Relaxed structures: I41md NbAs(103) on P63/mmc Mg(10-10)

6 cells of NbAs(103) on 10 of Mg(10-10), with [010] along [0001]; the film is strained by +1.1% and +0.4% in the plane and −0.5% along its normal. The learned potential PET-MAD placed the film on the substrate, for up to three pairs of terminations. DFT then relaxed up to 6 Å on each side of the interface, with the rest of the substrate held and the rest of the film rigid, and the same atoms of each slab alone.

The interface (60 As, 100 Mg and 60 Nb atoms), relaxed in r2SCAN+rVV10:
220
Lattice="0 10.473 0 -15.7088 0 0 0 0 38.4" pbc="T T F"
Mg -12.571 3.925 6.945
Mg -9.429 3.925 6.945
Mg -6.287 3.925 6.945
Mg -3.146 3.925 6.945
Mg -0.004 3.925 6.945
Mg -12.571 9.161 6.945
Mg -9.429 9.161 6.945
Mg -6.287 9.161 6.945
Mg -3.146 9.161 6.945
Mg -0.004 9.161 6.945
Mg -14.142 1.307 7.709
Mg -11 1.307 7.709
Mg -7.858 1.307 7.709
Mg -4.717 1.307 7.709
Mg -1.575 1.307 7.709
Mg -14.142 6.543 7.709
Mg -11 6.543 7.709
Mg -7.858 6.543 7.709
Mg -4.717 6.543 7.709
Mg -1.575 6.543 7.709
Mg -14.141 3.926 9.636
Mg -10.999 3.926 9.636
Mg -7.857 3.926 9.636
Mg -4.716 3.926 9.636
Mg -1.574 3.926 9.636
Mg -14.141 9.163 9.636
Mg -10.999 9.163 9.636
Mg -7.857 9.163 9.636
Mg -4.716 9.163 9.636
Mg -1.574 9.163 9.636
Mg -12.569 1.31 10.487
Mg -9.427 1.31 10.487
Mg -6.285 1.31 10.487
Mg -3.144 1.31 10.487
Mg -0.002 1.31 10.487
Mg -12.569 6.546 10.487
Mg -9.427 6.546 10.487
Mg -6.285 6.546 10.487
Mg -3.144 6.546 10.487
Mg -0.002 6.546 10.487
Mg -12.567 3.927 12.341
Mg -9.425 3.927 12.341
Mg -6.284 3.927 12.341
Mg -3.142 3.927 12.341
Mg 0 3.927 12.341
Mg -12.567 9.164 12.341
Mg -9.425 9.164 12.341
Mg -6.284 9.164 12.341
Mg -3.142 9.164 12.341
Mg 0 9.164 12.341
Mg -14.138 1.309 13.248
Mg -10.996 1.309 13.248
Mg -7.854 1.309 13.248
Mg -4.713 1.309 13.248
Mg -1.571 1.309 13.248
Mg -14.138 6.546 13.248
Mg -10.996 6.546 13.248
Mg -7.854 6.546 13.248
Mg -4.713 6.546 13.248
Mg -1.571 6.546 13.248
Mg -10.987 3.924 15.003
Mg -4.64 9.161 15.039
Mg -7.777 3.925 15.058
Mg -1.612 3.923 15.062
Mg -7.906 9.161 15.139
Mg -1.541 9.16 15.137
Mg -14.162 3.922 15.224
Mg -4.66 3.922 15.24
Mg -14.1 9.158 15.188
Mg -11.005 9.158 15.302
Mg -9.492 1.322 15.869
Mg -6.244 1.314 15.887
Mg -0.031 1.297 15.929
Mg -9.49 6.522 15.878
Mg -6.242 6.528 15.884
Mg -0.031 6.542 15.93
Mg -12.499 1.282 16.014
Mg -12.499 6.558 16.023
Mg -3.14 1.319 16.073
Mg -3.141 6.525 16.069
Mg -9.242 3.904 17.617
Mg -6.201 9.144 17.619
Mg -12.362 3.905 17.73
Mg -0.45 3.903 17.922
Mg -3.081 9.142 17.914
Mg -15.565 9.139 17.962
Mg -7.922 1.213 18.248
Mg -6.257 3.9 18.152
Mg -7.911 6.588 18.251
Mg -14.125 1.745 18.379
Mg -14.127 6.057 18.378
Mg -12.57 9.142 18.496
Mg -9.514 9.133 18.538
Mg -1.624 1.032 18.695
Mg -4.786 1.2 18.681
Mg -4.785 6.61 18.683
Mg -1.627 6.772 18.698
Mg -3.161 3.897 18.906
Mg -10.744 1.801 18.98
Mg -10.742 6.001 18.978
As -14.539 3.896 20.112
As -6.835 9.127 20.179
As -14.752 0.323 20.323
As -6.786 2.124 20.347
As -6.785 5.663 20.347
As -14.755 7.465 20.328
As -3.498 9.129 20.727
As -3.365 2.065 20.849
As -11.28 3.896 20.777
Nb -8.645 3.894 20.829
As -3.367 5.723 20.849
As -11.305 0.268 20.879
As -11.305 7.52 20.883
Nb -0.905 9.132 20.905
Nb -8.651 0.367 20.988
Nb -0.701 2.262 21.024
Nb -0.705 5.526 21.022
Nb -8.651 7.419 20.99
Nb -13.117 2.111 21.495
Nb -5.216 3.893 21.517
Nb -13.117 5.678 21.495
Nb -5.285 0.376 21.572
Nb -5.286 7.411 21.574
Nb -13.175 9.13 21.597
As -1.214 0.401 22.816
As -9.077 2.173 22.787
As -9.077 5.614 22.788
As -1.214 7.386 22.816
As -1.249 3.894 22.905
As -9.067 9.13 22.874
As -5.702 2.163 23.446
As -13.558 3.894 23.404
Nb -10.934 3.893 23.421
As -5.702 5.622 23.446
Nb -3.084 9.13 23.411
As -13.56 0.422 23.46
Nb -10.925 0.406 23.458
Nb -3.081 2.136 23.455
Nb -3.081 5.65 23.455
As -13.56 7.366 23.46
Nb -10.925 7.38 23.459
As -5.723 9.13 23.464
Nb -7.58 0.421 24.099
Nb -15.427 2.15 24.1
Nb -7.582 3.893 24.086
Nb -15.427 5.638 24.1
Nb -7.579 7.366 24.099
Nb -15.433 9.13 24.1
As -3.515 0.401 25.383
As -11.37 2.147 25.383
As -3.515 3.892 25.383
As -11.37 5.638 25.383
As -3.515 7.383 25.383
As -11.37 9.129 25.383
Nb -13.236 0.402 26.035
As -0.156 0.404 26.014
As -8.01 2.149 26.014
Nb -5.381 2.148 26.035
Nb -13.236 3.893 26.035
As -0.156 3.895 26.014
As -8.01 5.64 26.014
Nb -5.381 5.639 26.035
Nb -13.236 7.384 26.035
As -0.156 7.386 26.014
As -8.01 9.131 26.014
Nb -5.381 9.13 26.035
Nb -9.883 0.403 26.665
Nb -2.029 2.148 26.665
Nb -9.883 3.894 26.665
Nb -2.029 5.639 26.665
Nb -9.883 7.385 26.665
Nb -2.029 9.13 26.665
As -5.778 0.399 27.97
As -13.632 2.145 27.97
As -5.778 3.89 27.97
As -13.632 5.636 27.97
As -5.778 7.381 27.97
As -13.632 9.127 27.97
As -2.49 0.4 28.541
As -10.344 2.145 28.541
As -2.49 3.891 28.541
As -10.344 5.636 28.541
As -2.49 7.382 28.541
As -10.344 9.127 28.541
Nb -15.515 0.401 28.638
Nb -7.661 2.146 28.638
Nb -15.515 3.892 28.638
Nb -7.661 5.637 28.638
Nb -15.515 7.383 28.638
Nb -7.661 9.128 28.638
Nb -12.224 0.401 29.392
Nb -4.369 2.146 29.392
Nb -12.224 3.892 29.392
Nb -4.369 5.637 29.392
Nb -12.224 7.383 29.392
Nb -4.369 9.128 29.392
As -8.237 0.4 30.599
As -0.383 2.145 30.599
As -8.237 3.891 30.599
As -0.383 5.636 30.599
As -8.237 7.382 30.599
As -0.383 9.127 30.599
Nb -2.167 0.399 30.99
Nb -10.021 2.145 30.99
Nb -2.167 3.89 30.99
Nb -10.021 5.636 30.99
Nb -2.167 7.381 30.99
Nb -10.021 9.127 30.99
Nb -14.352 0.4 31.257
Nb -6.498 2.145 31.257
Nb -14.352 3.891 31.257
Nb -6.498 5.636 31.257
Nb -14.352 7.382 31.257
Nb -6.498 9.127 31.257
As -4.599 0.4 31.546
As -12.454 2.146 31.546
As -4.599 3.891 31.546
As -12.454 5.637 31.546
As -4.599 7.382 31.546
As -12.454 9.128 31.546

The strained slab of I41md NbAs(103) alone (60 As and 60 Nb atoms), relaxed in r2SCAN+rVV10:
120
Lattice="0 10.473 0 -15.7088 0 0 0 0 25.6" pbc="T T F"
As -14.729 0.393 7.143
As -6.874 2.138 7.143
As -14.729 3.884 7.143
As -6.874 5.629 7.143
As -14.729 7.375 7.143
As -6.874 9.12 7.143
As -11.203 0.393 7.691
As -3.349 2.139 7.691
As -11.203 3.884 7.691
As -3.349 5.629 7.691
As -11.203 7.375 7.691
As -3.349 9.121 7.691
Nb -8.582 0.393 7.944
Nb -0.728 2.139 7.944
Nb -8.582 3.884 7.944
Nb -0.728 5.629 7.944
Nb -8.582 7.375 7.944
Nb -0.728 9.12 7.944
Nb -5.24 0.393 8.365
Nb -13.095 2.139 8.365
Nb -5.24 3.884 8.365
Nb -13.095 5.629 8.365
Nb -5.24 7.375 8.365
Nb -13.095 9.12 8.365
As -1.221 0.393 9.779
As -9.075 2.139 9.779
As -1.221 3.884 9.779
As -9.075 5.629 9.779
As -1.221 7.375 9.779
As -9.075 9.12 9.779
As -13.55 0.393 10.3
Nb -10.942 0.393 10.328
As -5.696 2.139 10.3
Nb -3.088 2.138 10.328
As -13.55 3.884 10.3
Nb -10.942 3.884 10.328
As -5.696 5.629 10.3
Nb -3.088 5.629 10.328
As -13.55 7.375 10.3
Nb -10.942 7.375 10.328
As -5.696 9.12 10.3
Nb -3.088 9.12 10.328
Nb -7.557 0.393 10.979
Nb -15.411 2.139 10.979
Nb -7.557 3.884 10.979
Nb -15.411 5.63 10.979
Nb -7.557 7.375 10.979
Nb -15.411 9.121 10.979
As -3.507 0.392 12.264
As -11.362 2.137 12.264
As -3.507 3.883 12.264
As -11.362 5.628 12.264
As -3.507 7.374 12.264
As -11.362 9.119 12.264
Nb -13.228 0.393 12.916
As -0.148 0.394 12.895
As -8.002 2.14 12.895
Nb -5.373 2.138 12.916
Nb -13.228 3.884 12.916
As -0.148 3.885 12.895
As -8.002 5.631 12.895
Nb -5.373 5.629 12.916
Nb -13.228 7.375 12.916
As -0.148 7.376 12.895
As -8.002 9.122 12.895
Nb -5.373 9.12 12.916
Nb -9.875 0.393 13.546
Nb -2.021 2.139 13.546
Nb -9.875 3.884 13.546
Nb -2.021 5.63 13.546
Nb -9.875 7.375 13.546
Nb -2.021 9.121 13.546
As -5.77 0.39 14.851
As -13.624 2.135 14.851
As -5.77 3.881 14.851
As -13.624 5.626 14.851
As -5.77 7.372 14.851
As -13.624 9.117 14.851
As -2.482 0.39 15.423
As -10.336 2.136 15.423
As -2.482 3.881 15.423
As -10.336 5.627 15.423
As -2.482 7.372 15.423
As -10.336 9.118 15.423
Nb -15.507 0.391 15.52
Nb -7.652 2.137 15.52
Nb -15.507 3.882 15.52
Nb -7.652 5.628 15.52
Nb -15.507 7.373 15.52
Nb -7.652 9.119 15.52
Nb -12.216 0.391 16.273
Nb -4.361 2.137 16.273
Nb -12.216 3.882 16.273
Nb -4.361 5.628 16.273
Nb -12.216 7.373 16.273
Nb -4.361 9.119 16.273
As -8.229 0.39 17.481
As -0.375 2.136 17.481
As -8.229 3.881 17.481
As -0.375 5.627 17.481
As -8.229 7.372 17.481
As -0.375 9.118 17.481
Nb -2.159 0.39 17.871
Nb -10.013 2.135 17.871
Nb -2.159 3.881 17.871
Nb -10.013 5.626 17.871
Nb -2.159 7.372 17.871
Nb -10.013 9.117 17.871
Nb -14.344 0.39 18.139
Nb -6.49 2.136 18.139
Nb -14.344 3.881 18.139
Nb -6.49 5.627 18.139
Nb -14.344 7.372 18.139
Nb -6.49 9.118 18.139
As -4.591 0.391 18.428
As -12.446 2.136 18.428
As -4.591 3.882 18.428
As -12.446 5.627 18.428
As -4.591 7.373 18.428
As -12.446 9.118 18.428
